Relaxed crystal structures

ScHfNb2C4 (R3m), relaxed in r2SCAN:
{"group": "R3m", "cell": {"a": 3.221, "c": 31.668}, "sites": [["Sc", "3a", 0, 0, 0], ["Hf", "3a", 0, 0, 0.2499], ["Nb", "3a", 0, 0, 0.4982], ["Nb", "3a", 0, 0, 0.7502], ["C", "3a", 0, 0, 0.1246], ["C", "3a", 0, 0, 0.3785], ["C", "3a", 0, 0, 0.6228], ["C", "3a", 0, 0, 0.8714]]}

ScHfNb2C4 (R-3m), relaxed in r2SCAN:
{"group": "R-3m", "cell": {"a": 3.212, "c": 31.701}, "sites": [["Sc", "3a", 0, 0, 0], ["Hf", "3b", 0, 0, 0.5], ["Nb", "6c", 0, 0, 0.251], ["C", "6c", 0, 0, 0.1241], ["C", "6c", 0, 0, 0.3777]]}
